Relaxed point defects in Mn2Mg2Li4AlSc3O12 (C2)

Each is one defect in a periodic cell, named by the atoms that it adds and removes. Nearby atoms may have rearranged, and its site needn't be the most stable one. Unless it was free, the lattice is the bulk crystal's, which may come from another functional.

One O vacancy (Al5Li20Mg10Mn10O59Sc15), relaxed in r2SCAN+U:
119
Lattice="8.9602 0 -4.4453 5.9224 8.9282 4.3451 20.8051 0 4.2449" pbc="T T T"
O 11.868 2.997 -2.386
Sc 10.437 1.458 -2.268
Li 13.415 1.531 -2.289
Sc 16.397 1.451 -2.302
Li 7.457 1.534 -2.241
O 10.367 1.495 -0.168
O 16.324 1.529 -0.206
O 22.261 1.486 -0.237
Li 23.809 2.994 -0.163
O 16.419 4.56 -0.165
O 16.472 7.352 -0.192
O 4.404 1.492 -0.118
O 25.357 1.488 -0.079
Li 11.905 2.993 -0.073
Sc 14.884 3.049 -0.105
Li 17.852 2.968 -0.13
Sc 20.831 3.038 -0.141
Sc 8.936 3.05 -0.061
O 19.294 4.547 -0.089
O 10.468 4.556 -0.115
Al 11.909 5.917 -0.07
Al 17.856 5.917 -0.127
Li 14.884 5.995 -0.093
Mn 14.88 8.896 -0.102
O 7.504 1.494 0.03
O 13.462 1.48 -0.006
O 19.393 1.472 -0.046
Li 5.954 2.996 -0.026
O 13.339 4.551 -0.038
O 13.299 7.347 0
O 23.852 5.94 1.742
O 17.893 5.943 1.792
O 20.763 2.988 1.943
O 26.722 2.992 1.903
O 5.985 5.942 1.877
O 11.942 5.94 1.855
Li 22.323 7.357 1.915
Sc 19.319 1.442 2.049
Li 22.303 1.531 2.042
Sc 25.285 1.456 2.023
O 8.862 2.993 2.023
O 14.813 2.987 1.984
Mg 19.324 4.478 2.039
Mn 22.311 4.504 2.033
Mg 25.292 4.488 2.015
Mn 28.264 4.499 2.017
Mg 31.243 4.496 1.975
Sc 25.285 7.447 2.021
O 17.853 8.916 2.041
O 23.817 8.923 1.98
Sc 13.38 1.45 2.1
Li 10.395 1.514 2.148
Li 16.359 1.524 2.071
O 23.853 2.992 2.133
O 29.807 3.002 2.094
Mg 7.424 4.486 2.143
Mn 10.405 4.492 2.126
Mg 13.381 4.482 2.104
Mn 16.357 4.496 2.072
Li 10.405 7.359 2.12
Sc 13.384 7.445 2.105
Li 16.361 7.357 2.078
Sc 19.337 7.447 2.051
O 11.901 8.917 2.092
O 14.867 8.916 2.116
O 20.821 8.913 2.06
O 5.99 2.991 2.249
O 11.944 2.984 2.216
O 17.893 2.987 2.173
Mn 4.451 4.502 2.169
O 20.774 5.939 2.328
O 26.738 5.941 2.278
O 8.868 5.944 2.393
O 14.824 5.942 2.363
O 25.395 7.34 4.128
O 31.33 7.35 4.131
O 19.262 1.493 4.171
Li 20.8 2.962 4.225
Sc 23.782 3.051 4.219
O 13.415 4.545 4.241
O 19.358 4.538 4.197
O 25.323 4.55 4.162
O 28.2 4.554 4.242
Al 20.736 5.85 4.229
Al 26.769 5.922 4.202
Li 23.851 5.958 4.235
O 13.468 7.349 4.22
O 19.424 7.342 4.162
Mn 23.702 8.806 4.243
Mg 20.826 8.89 4.243
Mg 26.749 8.894 4.204
Mn 29.73 8.898 4.194
Mg 32.716 8.898 4.174
O 22.35 1.492 4.316
Sc 17.823 3.04 4.26
O 16.292 4.548 4.315
O 22.243 4.561 4.27
Al 14.861 5.911 4.276
Li 11.867 5.987 4.254
Li 17.806 5.993 4.251
Li 29.747 5.996 4.275
O 16.25 7.348 4.346
O 28.156 7.35 4.279
Mg 8.899 8.897 4.321
Mn 11.877 8.906 4.297
Mg 14.862 8.901 4.278
Mn 17.833 8.895 4.26
O 10.289 7.348 4.385
O 20.852 5.959 6.115
Li 19.303 7.36 6.44
Li 25.244 7.354 6.407
Sc 28.224 7.448 6.39
O 20.792 8.906 6.423
O 26.744 8.912 6.374
O 29.713 8.917 6.406
Sc 22.269 7.449 6.46
O 17.815 8.908 6.475
O 23.762 8.916 6.479
O 23.718 5.946 6.699
